Relaxed surfaces of Cr3AlC2 (P63/mmc)

Miller indices refer to the conventional cell with roughly a = 2.9 Å, c = 17.4 Å. A slab's termination, or an adsorbate's site, needn't be the most stable one. Unless it was free, the lattice is the bulk crystal's, which may come from another functional.

A (0001) slab (2 Al, 4 C and 6 Cr atoms, net moment 6 μB), relaxed in r2SCAN with the first 6 atoms held:
12
Lattice="2.9504 0 0 -1.4752 2.5552 0 0 0 29.46" pbc="T T F"
Cr 0 1.703 5.915
C 1.475 0.852 6.85
Cr 0 0 8.096
C 0 1.703 9.276
Cr 1.475 0.852 10.262
Al 0 0 12.407
Cr 1.475 0.852 14.551
C 0 1.703 15.529
Cr 0 0 16.736
C 1.475 0.852 17.932
Cr 0 1.703 18.926
Al 0 0 21.115

A (0001) slab with H added as an adsorbate (14 Al, 28 C, 42 Cr and 1 H atoms, net moment 41.5 μB), relaxed in r2SCAN with the first 42 atoms held:
85
Lattice="-1.4752 7.6655 0 -7.3761 2.5552 0 0 0 29.46" pbc="T T F"
Al 0 0 5.841
Al -4.426 2.555 5.841
Al -1.475 2.555 5.841
Al -5.901 5.11 5.841
Al -2.95 5.11 5.841
Al -7.376 7.665 5.841
Al -4.426 7.665 5.841
Cr -2.95 1.703 8.029
Cr -7.376 4.259 8.029
Cr -4.426 4.259 8.029
Cr -1.475 4.259 8.029
Cr -5.901 6.814 8.029
Cr -2.95 6.814 8.029
Cr -7.376 9.369 8.029
C -1.475 0.852 9.023
C -5.901 3.407 9.023
C -2.95 3.407 9.023
C -7.376 5.962 9.023
C -4.426 5.962 9.023
C -1.475 5.962 9.023
C -5.901 8.517 9.023
Cr 0 0 10.221
Cr -4.426 2.555 10.221
Cr -1.475 2.555 10.221
Cr -5.901 5.11 10.221
Cr -2.95 5.11 10.221
Cr -7.376 7.665 10.221
Cr -4.426 7.665 10.221
C -2.95 1.703 11.423
C -7.376 4.259 11.423
C -4.426 4.259 11.423
C -1.475 4.259 11.423
C -5.901 6.814 11.423
C -2.95 6.814 11.423
C -7.376 9.369 11.423
Cr -1.475 0.852 12.407
Cr -5.901 3.407 12.407
Cr -2.95 3.407 12.407
Cr -7.376 5.962 12.407
Cr -4.426 5.962 12.407
Cr -1.475 5.962 12.407
Cr -5.901 8.517 12.407
Al 0 0 14.549
Al -4.423 2.557 14.552
Al -1.478 2.556 14.552
Al -5.902 5.111 14.551
Al -2.95 5.107 14.552
Al -7.375 7.666 14.551
Al -4.426 7.664 14.551
Cr -1.475 0.856 16.699
Cr -5.897 3.404 16.699
Cr -2.95 3.407 16.708
Cr -7.374 5.963 16.7
Cr -4.428 5.963 16.7
Cr -1.479 5.96 16.699
Cr -5.901 8.514 16.7
C -2.941 1.708 17.683
C -4.426 4.248 17.683
C -7.365 4.259 17.68
C -1.484 4.264 17.683
C -5.901 6.814 17.681
C -2.956 6.823 17.68
C -7.381 9.359 17.68
Cr 0 0 18.839
Cr -4.43 2.529 18.871
Cr -1.45 2.564 18.871
Cr -5.879 5.109 18.873
Cr -2.971 5.127 18.871
Cr -7.388 7.648 18.873
Cr -4.435 7.685 18.873
C -1.482 0.866 20.08
C -5.886 3.405 20.08
C -2.95 3.407 20.107
C -7.366 5.947 20.122
C -1.484 5.95 20.08
C -4.417 5.979 20.122
C -5.919 8.516 20.122
Cr -2.958 1.707 21.041
Cr -4.419 4.263 21.041
Cr -1.474 4.251 21.041
Cr -5.901 6.814 21.048
Cr -7.368 4.199 21.056
Cr -2.903 6.851 21.056
Cr -7.432 9.392 21.056
H 0 0 22.077

A (0001) slab with H added as an adsorbate (14 Al, 28 C, 42 Cr and 1 H atoms, net moment 42.7 μB), relaxed in r2SCAN with the first 42 atoms held:
85
Lattice="-1.4752 7.6655 0 -7.3761 2.5552 0 0 0 29.46" pbc="T T F"
Al 0 0 5.841
Al -4.426 2.555 5.841
Al -1.475 2.555 5.841
Al -5.901 5.11 5.841
Al -2.95 5.11 5.841
Al -7.376 7.665 5.841
Al -4.426 7.665 5.841
Cr -2.95 1.703 8.029
Cr -7.376 4.259 8.029
Cr -4.426 4.259 8.029
Cr -1.475 4.259 8.029
Cr -5.901 6.814 8.029
Cr -2.95 6.814 8.029
Cr -7.376 9.369 8.029
C -1.475 0.852 9.023
C -5.901 3.407 9.023
C -2.95 3.407 9.023
C -7.376 5.962 9.023
C -4.426 5.962 9.023
C -1.475 5.962 9.023
C -5.901 8.517 9.023
Cr 0 0 10.221
Cr -4.426 2.555 10.221
Cr -1.475 2.555 10.221
Cr -5.901 5.11 10.221
Cr -2.95 5.11 10.221
Cr -7.376 7.665 10.221
Cr -4.426 7.665 10.221
C -2.95 1.703 11.423
C -7.376 4.259 11.423
C -4.426 4.259 11.423
C -1.475 4.259 11.423
C -5.901 6.814 11.423
C -2.95 6.814 11.423
C -7.376 9.369 11.423
Cr -1.475 0.852 12.407
Cr -5.901 3.407 12.407
Cr -2.95 3.407 12.407
Cr -7.376 5.962 12.407
Cr -4.426 5.962 12.407
Cr -1.475 5.962 12.407
Cr -5.901 8.517 12.407
Al -7.376 7.665 14.542
Al -7.373 2.56 14.553
Al -4.423 2.561 14.556
Al -1.481 2.555 14.553
Al -5.897 5.105 14.556
Al -2.957 5.11 14.556
Al -4.423 7.66 14.553
Cr -1.475 0.852 16.712
Cr -5.894 3.418 16.715
Cr -2.964 3.407 16.715
Cr -7.381 5.961 16.689
Cr -4.419 5.951 16.715
Cr -1.474 5.967 16.689
Cr -5.897 8.514 16.689
C -2.956 1.71 17.691
C -7.368 4.26 17.691
C -4.426 4.259 17.727
C -1.469 4.275 17.65
C -5.918 6.811 17.65
C -2.954 6.806 17.691
C -7.365 9.356 17.65
Cr -4.439 2.528 18.894
Cr -1.459 2.596 18.855
Cr -5.918 5.135 18.894
Cr -2.92 5.113 18.894
Cr -7.376 7.665 18.891
Cr -4.469 7.659 18.855
Cr -8.824 10.186 18.855
C -1.475 0.852 19.94
C -5.912 3.41 20.152
C -2.948 3.396 20.152
C -7.387 5.957 20.195
C -4.417 5.97 20.152
C -1.474 5.974 20.195
C -5.892 8.51 20.195
Cr -4.426 4.259 21.044
Cr -2.857 1.673 21.055
Cr -7.45 4.193 21.055
Cr -1.482 4.274 21.082
Cr -5.911 6.801 21.082
Cr -2.971 6.91 21.055
Cr -7.36 9.367 21.082
H -1.475 0.852 22.234
